Relaxed point defects in CdInPS (R3m)

Each is one defect in a periodic cell, named by the atoms that it adds and removes. Nearby atoms may have rearranged, and its site needn't be the most stable one. Unless it was free, the lattice is the bulk crystal's, which may come from another functional.

In in place of one S atom (Cd12In13P12S11, charge +2, atomic moments summing to 0.5 μB), relaxed in r2SCAN+rVV10:
48
Lattice="-8.2958 2.3948 -6.7899 -2.074 -8.3818 -6.7899 -10.3698 1.1974 6.7899" pbc="T T T"
P -10.372 -5.982 -11.099
In -10.441 -3.568 -10.266
S -4.267 -7.127 -7.821
S -14.356 -3.577 -7.756
S -10.32 -3.615 -7.769
S -6.261 -3.616 -7.76
S -8.307 -0.082 -7.79
Cd -16.091 -5.057 -6.82
Cd -4.182 -4.764 -6.809
Cd -10.413 -1.255 -6.816
Cd -6.229 -1.237 -6.813
Cd -12.305 -4.83 -6.737
Cd -8.305 -4.8 -6.723
In -18.71 -3.59 -6.211
P -16.641 -4.772 -4.344
P -4.173 -4.774 -4.302
P -18.672 -1.219 -4.284
P -14.491 -1.211 -4.304
P -10.349 -1.207 -4.295
P -6.221 -1.243 -4.303
P -12.437 2.405 -4.304
P -12.354 -4.845 -4.205
P -8.353 -4.837 -4.187
In -14.481 -5.99 -3.562
In -14.517 1.191 -3.565
In -6.228 -5.981 -3.509
In -16.539 -2.367 -3.475
In -12.421 -2.425 -3.547
In -8.293 -2.426 -3.505
In -4.14 -2.395 -3.489
In -6.24 1.115 -3.501
In -10.423 1.162 -3.474
In -10.343 -6.022 -3.066
S -12.5 -2.385 -1.008
S -4.127 -2.386 -0.974
S -8.2 -2.293 -0.963
S -14.541 1.121 -1.024
S -10.37 1.198 -0.961
S -6.223 1.252 -1.002
Cd -12.452 -0.004 -0.06
Cd -6.19 -3.586 -0.025
Cd -0.578 -0.292 0.023
Cd -4.236 -0.009 -0.035
Cd -8.262 0.123 0.022
Cd -10.343 -2.972 0.052
P -12.459 -0.007 2.461
P -8.284 0.061 2.553
In -10.356 -1.142 3.266

In in place of one S atom (Cd12In13P12S11, charge -2, atomic moments summing to 0.5 μB), loosely relaxed in r2SCAN+rVV10:
48
Lattice="-8.2958 2.3948 -6.7899 -2.074 -8.3818 -6.7899 -10.3698 1.1974 6.7899" pbc="T T T"
P -10.451 -6.067 -10.855
In -10.309 -3.605 -10.328
S -14.405 -3.623 -7.785
S -10.354 -3.633 -7.777
S -6.18 -3.588 -7.832
S -8.385 -0.117 -7.664
S -4.259 -7.242 -7.648
Cd -16.452 -4.937 -6.877
Cd -8.238 -4.79 -6.921
Cd -12.399 -4.83 -6.775
Cd -10.454 -1.292 -6.767
Cd -8.51 2.237 -6.588
P -8.198 -4.759 -4.415
P -12.364 -4.858 -4.268
P -16.486 -4.847 -4.278
P -4.106 -4.806 -4.293
P -14.509 -1.209 -4.327
P -6.187 -1.194 -4.293
P -18.639 -1.139 -4.311
P -10.391 -1.241 -4.239
P -12.463 2.359 -4.23
In -16.59 -2.422 -3.588
In -6.195 -5.99 -3.517
In -12.478 -2.47 -3.502
In -8.261 -2.406 -3.524
In -4.138 -2.42 -3.474
In -14.577 1.179 -3.49
In -6.173 1.211 -3.53
In -14.438 -5.992 -3.382
In -10.172 -5.882 -3.277
In -10.446 1.121 -3.346
S -12.544 -2.331 -0.982
S -8.267 -2.333 -1
S -14.483 1.041 -0.972
S -6.228 1.178 -0.979
S -4.185 -2.439 -0.943
S -10.426 1.134 -0.839
In -10.462 -6.122 -0.612
Cd -6.294 -3.646 -0.054
Cd -10.436 -3.5 -0.135
Cd -14.527 -3.625 -0.033
Cd -4.241 -0.063 0.031
Cd -16.606 -0.017 -0.033
Cd -8.287 -0.001 0.029
Cd -12.479 -0.052 0.11
P -8.295 0.07 2.534
P -12.42 -0.016 2.618
In -10.31 -1.191 3.388

In in place of one P atom (Cd12In13P11S12, charge -2), loosely relaxed in r2SCAN+rVV10:
48
Lattice="-8.2958 2.3948 -6.7899 -2.074 -8.3818 -6.7899 -10.3698 1.1974 6.7899" pbc="T T T"
In -10.448 -6.035 -11.254
In -10.26 -3.603 -10.177
S -4.219 -7.154 -7.837
S -8.309 -0.07 -7.835
S -14.505 -3.589 -7.719
S -6.185 -3.566 -7.738
S -10.338 -3.504 -7.61
Cd -16.619 -4.781 -6.802
Cd -12.417 -4.775 -6.818
Cd -8.263 -4.768 -6.805
Cd -14.517 -1.195 -6.776
Cd -4.17 -4.84 -6.727
Cd -6.279 -1.183 -6.725
Cd -10.358 -1.116 -6.681
P -16.522 -4.766 -4.292
P -12.416 -4.846 -4.285
P -8.175 -4.723 -4.28
P -18.611 -1.145 -4.291
P -4.081 -4.812 -4.206
P -10.449 -1.251 -4.164
P -14.501 -1.192 -4.248
P -6.207 -1.126 -4.205
P -12.523 2.349 -4.164
In -10.253 -5.924 -3.585
In -14.512 -6.015 -3.548
In -6.156 -6.015 -3.475
In -12.483 -2.485 -3.459
In -16.574 -2.383 -3.495
In -4.242 -2.449 -3.455
In -8.284 -2.327 -3.476
In -14.605 1.199 -3.457
In -6.175 1.296 -3.38
In -10.445 1.147 -3.313
S -10.287 -5.937 -1.085
S -12.474 -2.439 -0.925
S -8.287 -2.382 -0.93
S -4.148 -2.395 -0.904
S -14.57 1.194 -0.923
S -10.455 1.148 -0.765
S -6.128 1.183 -0.814
Cd -10.375 -3.617 -0.013
Cd -12.549 -0.061 0.044
Cd -8.271 0.02 -0.023
Cd -4.068 -0.032 0.11
P -8.322 0.045 2.509
P -12.521 -0.045 2.557
In -10.39 -1.175 3.245
Cd -10.348 1.216 6.512

In in place of one P atom (Cd12In13P11S12, charge -1, atomic moments summing to 0.6 μB), loosely relaxed in r2SCAN+rVV10:
48
Lattice="-8.2958 2.3948 -6.7899 -2.074 -8.3818 -6.7899 -10.3698 1.1974 6.7899" pbc="T T T"
In -10.366 -5.991 -11.327
In -10.461 -3.556 -10.159
S -4.208 -7.13 -7.837
S -6.193 -3.573 -7.75
S -8.281 -0.074 -7.838
S -14.531 -3.583 -7.721
S -10.356 -3.495 -7.62
Cd -16.635 -4.782 -6.801
Cd -8.267 -4.772 -6.842
Cd -4.152 -4.807 -6.761
Cd -12.439 -4.722 -6.781
Cd -14.517 -1.197 -6.776
Cd -6.243 -1.186 -6.761
Cd -10.332 -1.1 -6.69
P -16.636 -4.799 -4.283
P -12.448 -4.767 -4.262
P -8.259 -4.768 -4.318
P -18.696 -1.233 -4.28
P -4.182 -4.739 -4.238
P -6.192 -1.253 -4.238
P -14.521 -1.2 -4.248
P -10.377 -1.16 -4.164
P -12.412 2.369 -4.162
In -14.555 -5.96 -3.554
In -10.337 -5.969 -3.606
In -6.224 -5.982 -3.471
In -16.61 -2.406 -3.492
In -12.447 -2.394 -3.452
In -8.291 -2.398 -3.472
In -14.518 1.194 -3.453
In -4.153 -2.4 -3.414
In -6.229 1.098 -3.367
In -10.364 1.197 -3.182
S -10.289 -5.939 -1.107
S -12.45 -2.403 -0.923
S -8.295 -2.41 -0.933
S -4.136 -2.389 -0.881
S -14.528 1.196 -0.923
S -6.127 1.161 -0.829
S -10.399 1.18 -0.69
Cd -10.384 -3.634 -0.01
Cd -8.232 -0.028 0.007
Cd -12.53 -0.048 0.067
Cd -4.043 -0.02 0.103
P -8.278 -0.017 2.527
P -12.459 -0.008 2.575
In -10.365 -1.243 3.233
Cd -10.345 1.217 6.419

In in place of one Cd atom (Cd11In13P12S12, charge +1), loosely relaxed in r2SCAN+rVV10:
48
Lattice="-8.2958 2.3948 -6.7899 -2.074 -8.3818 -6.7899 -10.3698 1.1974 6.7899" pbc="T T T"
P -10.365 -5.986 -11.046
In -10.375 -3.554 -10.252
S -4.099 -7.211 -7.693
S -14.531 -3.59 -7.711
S -10.365 -3.591 -7.729
S -6.23 -3.593 -7.708
S -8.293 0.055 -7.694
Cd -16.569 -4.811 -6.754
Cd -12.449 -4.783 -6.79
Cd -8.308 -4.794 -6.764
Cd -4.151 -4.762 -6.775
Cd -14.525 -1.196 -6.779
Cd -10.4 -1.21 -6.775
Cd -6.196 -1.208 -6.769
In -8.3 2.392 -6.771
P -12.441 -4.782 -4.255
P -4.162 -4.794 -4.251
P -10.366 -1.206 -4.253
P -12.448 2.402 -4.252
P -16.582 -4.788 -4.226
P -8.307 -4.798 -4.232
P -18.657 -1.192 -4.231
P -14.517 -1.197 -4.249
P -6.232 -1.211 -4.246
In -14.496 -5.997 -3.485
In -10.384 -5.998 -3.48
In -12.446 -2.39 -3.461
In -4.151 -2.4 -3.461
In -14.513 1.192 -3.458
In -10.4 1.179 -3.466
In -6.191 1.171 -3.46
In -6.232 -5.988 -3.446
In -16.58 -2.389 -3.446
In -8.304 -2.406 -3.446
S -10.417 -6.018 -0.893
S -12.445 -2.395 -0.931
S -8.307 -2.408 -0.922
S -4.148 -2.394 -0.934
S -14.517 1.199 -0.928
S -10.357 1.208 -0.944
S -6.222 1.203 -0.938
Cd -10.388 -3.572 0.03
Cd -12.435 0.005 -0.005
Cd -8.3 -0.01 -0.002
Cd -4.18 -0.019 0.015
P -12.451 -0.005 2.532
P -8.288 -0.005 2.534
In -10.368 -1.178 3.303

S in place of one P atom (Cd25In25P24S26, charge +1), relaxed in r2SCAN+rVV10:
100
Lattice="-10.3698 -5.987 6.7899 0 11.974 6.7899 -10.3698 5.987 -6.7899" pbc="T T T"
S -10.371 5.989 -4.226
In -12.524 4.737 -3.44
In -8.215 4.74 -3.439
In -10.368 8.476 -3.439
S -18.659 1.201 -0.902
S -14.502 1.208 -0.927
S -10.371 1.19 -0.927
S -6.235 1.207 -0.93
S -2.079 1.201 -0.905
S -16.574 4.798 -0.928
S -12.419 4.803 -0.944
S -8.324 4.8 -0.943
S -4.163 4.796 -0.929
S -14.524 8.385 -0.927
S -10.373 8.351 -0.943
S -6.218 8.385 -0.921
S -12.442 11.958 -0.931
S -8.298 11.958 -0.929
S -10.369 15.561 -0.904
Cd -12.443 -0.01 0.016
Cd -8.299 -0.009 0.014
Cd -14.505 3.599 0.009
Cd -10.373 3.57 0.026
Cd -6.236 3.599 0.008
Cd -16.599 7.189 0.015
Cd -12.464 7.191 0.024
Cd -8.285 7.19 0.022
Cd -4.143 7.188 0.014
Cd -14.526 10.778 0.014
Cd -10.372 10.759 0.006
Cd -6.216 10.779 0.015
P -16.59 0.019 2.524
P -12.444 0.003 2.545
P -8.289 0.006 2.542
P -4.146 0.02 2.524
P -18.644 3.584 2.523
P -14.51 3.595 2.537
P -10.372 3.592 2.547
P -6.233 3.598 2.536
P -2.09 3.582 2.523
P -16.589 7.18 2.544
P -12.443 7.179 2.545
P -8.3 7.18 2.544
P -4.15 7.178 2.543
P -14.509 10.775 2.542
P -10.37 10.759 2.534
P -6.227 10.773 2.543
P -12.425 14.352 2.524
P -8.312 14.357 2.523
In -14.513 -1.2 3.334
In -10.365 -1.193 3.335
In -6.224 -1.199 3.336
In -12.442 2.394 3.342
In -8.3 2.396 3.341
In -4.17 2.409 3.346
In -18.666 5.992 3.334
In -14.516 5.987 3.341
In -10.371 5.984 3.342
In -6.226 5.989 3.341
In -2.072 5.992 3.333
In -16.586 9.579 3.335
In -12.445 9.571 3.341
In -8.295 9.571 3.341
In -4.15 9.576 3.334
In -10.367 13.139 3.346
In -14.521 13.166 3.336
In -6.216 13.166 3.333
In -16.57 2.405 3.352
S -10.369 -1.184 5.865
S -12.445 2.401 5.866
S -8.295 2.403 5.866
S -14.513 5.984 5.865
S -10.37 5.987 5.865
S -6.227 5.984 5.865
S -16.579 9.573 5.866
S -12.437 9.575 5.866
S -8.301 9.576 5.866
S -4.159 9.573 5.866
Cd -12.449 -2.372 6.779
Cd -8.289 -2.372 6.781
Cd -10.371 1.211 6.804
Cd -12.44 4.792 6.81
Cd -8.301 4.793 6.811
Cd -18.649 8.366 6.779
Cd -14.506 8.374 6.805
Cd -10.37 8.375 6.812
Cd -6.235 8.374 6.807
Cd -2.091 8.365 6.779
Cd -16.569 11.967 6.783
Cd -4.171 11.968 6.78
P -10.369 1.2 9.337
P -12.446 4.788 9.343
P -8.29 4.791 9.344
P -14.516 8.381 9.338
P -10.365 8.385 9.345
P -6.217 8.383 9.339
In -10.367 3.598 10.126
In -12.438 7.183 10.126
In -8.293 7.185 10.129
Cd -10.37 5.988 13.505

P in place of one S atom (Cd25In25P26S24, charge -1), relaxed in r2SCAN+rVV10:
100
Lattice="-10.3698 -5.987 6.7899 0 11.974 6.7899 -10.3698 5.987 -6.7899" pbc="T T T"
P -10.37 5.989 -4.256
In -12.446 4.79 -3.466
In -8.293 4.789 -3.468
In -10.37 8.387 -3.468
S -18.663 1.204 -0.929
S -14.519 1.212 -0.931
S -10.37 1.198 -0.941
S -6.221 1.206 -0.932
S -2.076 1.205 -0.927
S -16.583 4.786 -0.931
S -12.443 4.793 -0.94
S -8.3 4.788 -0.942
S -4.158 4.786 -0.929
S -14.517 8.384 -0.938
S -10.375 8.382 -0.942
S -6.225 8.384 -0.939
S -12.434 11.976 -0.934
S -8.305 11.972 -0.93
S -10.368 15.567 -0.928
Cd -16.59 0.002 0.004
Cd -12.446 0.014 0.02
Cd -8.298 0.009 0.017
Cd -4.15 0.002 0.007
Cd 0 0.003 0
Cd -14.511 3.599 0.024
Cd -10.374 3.588 0.005
Cd -6.231 3.594 0.018
Cd -2.075 3.6 0.006
Cd -16.581 7.179 0.02
Cd -12.449 7.185 0.01
Cd -8.3 7.184 -0.001
Cd -4.159 7.182 0.015
Cd -14.506 10.773 0.018
Cd -10.373 10.771 0.017
Cd -6.233 10.772 0.017
Cd -12.446 14.371 0.006
Cd -8.293 14.368 0.006
P -16.588 0.005 2.537
P -8.3 0.014 2.548
P -4.151 0.005 2.54
P -18.663 3.598 2.537
P -10.367 3.612 2.52
P -6.234 3.604 2.547
P -2.078 3.599 2.538
P -12.425 7.176 2.524
P -8.312 7.174 2.514
P -4.158 7.185 2.546
P -14.508 10.768 2.549
P -10.367 10.761 2.546
P -6.231 10.768 2.548
P -12.444 14.367 2.539
P -8.296 14.365 2.538
P -12.44 0.016 2.551
P -14.505 3.603 2.553
P -16.576 7.185 2.552
In -14.51 -1.196 3.329
In -10.37 -1.193 3.344
In -6.23 -1.198 3.327
In -16.582 2.404 3.326
In -8.315 2.411 3.35
In -4.159 2.404 3.327
In -18.661 5.998 3.328
In -6.243 6.003 3.347
In -2.073 6 3.325
In -16.59 9.582 3.346
In -12.44 9.554 3.348
In -8.296 9.552 3.35
In -4.148 9.582 3.343
In -14.525 13.168 3.327
In -10.37 13.158 3.324
In -6.214 13.167 3.326
In -12.42 2.414 3.35
In -14.491 6.001 3.352
In -10.366 5.986 3.441
S -10.369 -1.176 5.878
S -12.468 2.382 5.87
S -8.267 2.379 5.872
S -14.543 5.977 5.871
P -10.366 5.986 5.903
S -6.19 5.978 5.871
S -16.577 9.574 5.88
S -12.448 9.614 5.871
S -8.297 9.609 5.872
S -4.159 9.576 5.878
Cd -8.297 -2.388 6.795
Cd -10.369 1.23 6.797
Cd -12.382 4.828 6.773
Cd -8.35 4.828 6.774
Cd -10.38 8.309 6.773
Cd -14.495 8.37 6.8
Cd -6.247 8.373 6.794
P -10.365 1.211 9.332
P -12.459 4.782 9.329
P -8.275 4.782 9.326
P -14.508 8.382 9.335
P -10.368 8.407 9.327
P -6.23 8.38 9.329
In -10.367 3.618 10.109
In -12.422 7.177 10.112
In -8.314 7.176 10.109
